Relaxed structures: Pnma SrCaSn(100) on P63mc ZnO(10-10)

1 cell of SrCaSn(100) on 3 of ZnO(10-10), with [010] along [0001]; the film is strained by +1.2% and +0.9% in the plane and −0.8% along its normal. The learned potential PET-MAD placed the film on the substrate, for up to three pairs of terminations. DFT then relaxed up to 6 Å on each side of the interface, with the rest of the substrate held and the rest of the film rigid, and the same atoms of each slab alone.

The interface (12 Ca, 48 O, 12 Sn, 12 Sr and 48 Zn atoms), relaxed in r2SCAN+rVV10:
132
Lattice="0 5.2019 0 -9.6961 0 0 0 0 60.48" pbc="T T F"
O -8.083 3.217 7.104
O -4.851 3.217 7.104
O -1.619 3.217 7.104
Zn -8.087 5.027 7.428
Zn -4.855 5.027 7.428
Zn -1.623 5.027 7.428
Zn -6.467 2.608 7.906
Zn -3.235 2.608 7.906
Zn -0.003 2.608 7.906
O -6.471 0.644 8.033
O -3.239 0.644 8.033
O -0.007 0.644 8.033
O -6.465 3.235 9.862
O -3.233 3.235 9.862
O -0.001 3.235 9.862
Zn -6.465 5.194 9.935
Zn -3.233 5.194 9.935
Zn -0.001 5.194 9.935
O -8.081 0.644 10.811
O -4.849 0.644 10.811
O -1.617 0.644 10.811
Zn -8.081 2.624 10.78
Zn -4.849 2.624 10.78
Zn -1.617 2.624 10.78
Zn -8.08 0.002 12.665
Zn -4.848 0.002 12.665
Zn -1.616 0.002 12.665
O -8.08 3.228 12.665
O -4.848 3.228 12.665
O -1.616 3.228 12.665
O -6.464 0.627 13.598
O -3.232 0.627 13.598
O 0 0.627 13.598
Zn -6.464 2.603 13.598
Zn -3.232 2.603 13.598
Zn 0 2.603 13.598
Zn -6.464 0.002 15.464
Zn -3.232 0.002 15.464
Zn 0 0.002 15.464
O -6.464 3.228 15.464
O -3.232 3.228 15.464
O 0 3.228 15.464
O -8.08 0.627 16.397
O -4.848 0.627 16.397
O -1.616 0.627 16.397
Zn -8.08 2.603 16.397
Zn -4.848 2.603 16.397
Zn -1.616 2.603 16.397
Zn -8.08 0.002 18.264
Zn -4.848 0.002 18.264
Zn -1.616 0.002 18.264
O -8.08 3.228 18.264
O -4.848 3.228 18.264
O -1.616 3.228 18.264
O -6.464 0.627 19.197
O -3.232 0.627 19.197
O 0 0.627 19.197
Zn -6.464 2.603 19.197
Zn -3.232 2.603 19.197
Zn 0 2.603 19.197
Zn -6.464 0.002 21.063
Zn -3.232 0.002 21.063
Zn 0 0.002 21.063
O -6.464 3.228 21.063
O -3.232 3.228 21.063
O 0 3.228 21.063
O -8.08 0.627 21.996
O -4.848 0.627 21.996
O -1.616 0.627 21.996
Zn -8.08 2.603 21.996
Zn -4.848 2.603 21.996
Zn -1.616 2.603 21.996
Zn -8.056 5.179 23.804
O -8.065 3.217 23.869
O -4.859 3.21 23.884
O -1.607 3.215 23.894
Zn -4.816 5.189 23.855
Zn -1.657 5.2 23.863
O -9.677 0.632 24.693
O -6.461 0.609 24.75
Zn -9.662 2.596 24.799
Zn -6.48 2.577 24.815
Zn -3.239 2.564 24.763
O -3.245 0.592 24.872
Zn -6.539 5.123 26.547
Zn -9.551 5.152 26.473
O -9.6 3.183 26.723
O -6.509 3.152 26.726
O -3.247 3.179 26.692
Zn -3.252 5.164 26.812
Zn -1.585 2.459 27.317
O -1.5 0.563 27.427
Zn -4.86 2.429 27.412
O -4.966 0.53 27.608
O -8.052 0.497 27.675
Zn -8.043 2.526 27.936
Sr -0.219 0.039 29.364
Ca -6.199 0.12 29.467
Sn -8.086 2.696 30.654
Sn -3.276 0.016 31.07
Ca -1.589 2.639 31.688
Sr -5.226 2.659 32.555
Sr -8.681 0.066 33.109
Ca -2.784 0.046 34.2
Sn -1.008 2.651 34.909
Sn -5.852 0.049 35.112
Ca -7.605 2.657 35.852
Sr -3.841 2.656 36.918
Sr -0.302 0.058 37.283
Ca -6.233 0.055 38.344
Sn -7.982 2.662 39.08
Sn -3.135 0.065 39.294
Ca -1.384 2.659 40.027
Sr -5.15 2.66 41.09
Sr -8.689 0.053 41.455
Ca -2.756 0.058 42.522
Sn -1.008 2.651 43.26
Sn -5.852 0.049 43.463
Ca -7.605 2.657 44.202
Sr -3.841 2.656 45.269
Sr -0.302 0.058 45.634
Ca -6.233 0.055 46.695
Sn -7.982 2.662 47.431
Sn -3.135 0.065 47.645
Ca -1.376 2.663 48.339
Sr -5.125 2.665 49.441
Sr -8.677 0.061 49.874
Ca -2.628 0.063 50.848
Sn -0.989 2.664 51.492
Sn -5.773 0.063 52.053
Ca -7.781 2.666 52.633
Sr -3.849 2.662 53.311

The strained slab of Pnma SrCaSn(100) alone (12 Ca, 12 Sn and 12 Sr atoms), relaxed in r2SCAN+rVV10:
36
Lattice="0 5.2019 0 -9.6961 0 0 0 0 38.4" pbc="T T F"
Sr -0.213 0.123 7.161
Ca -6.016 0.122 7.83
Sn -8.008 2.723 8.439
Sn -3.088 0.123 8.959
Ca -1.464 2.724 9.612
Sr -5.123 2.723 10.594
Sr -8.673 0.124 11.038
Ca -2.726 0.123 12.12
Sn -0.969 2.724 12.837
Sn -5.814 0.122 13.04
Ca -7.567 2.731 13.779
Sr -3.803 2.729 14.846
Sr -0.264 0.132 15.211
Ca -6.195 0.128 16.272
Sn -7.944 2.735 17.008
Sn -3.097 0.138 17.222
Ca -1.346 2.732 17.954
Sr -5.112 2.733 19.017
Sr -8.651 0.127 19.383
Ca -2.718 0.131 20.45
Sn -0.969 2.724 21.188
Sn -5.814 0.122 21.39
Ca -7.567 2.731 22.13
Sr -3.803 2.729 23.196
Sr -0.264 0.132 23.561
Ca -6.195 0.128 24.622
Sn -7.944 2.735 25.358
Sn -3.097 0.138 25.572
Ca -1.338 2.736 26.266
Sr -5.087 2.738 27.369
Sr -8.639 0.135 27.802
Ca -2.59 0.137 28.776
Sn -0.951 2.737 29.42
Sn -5.735 0.136 29.981
Ca -7.743 2.739 30.561
Sr -3.811 2.735 31.239
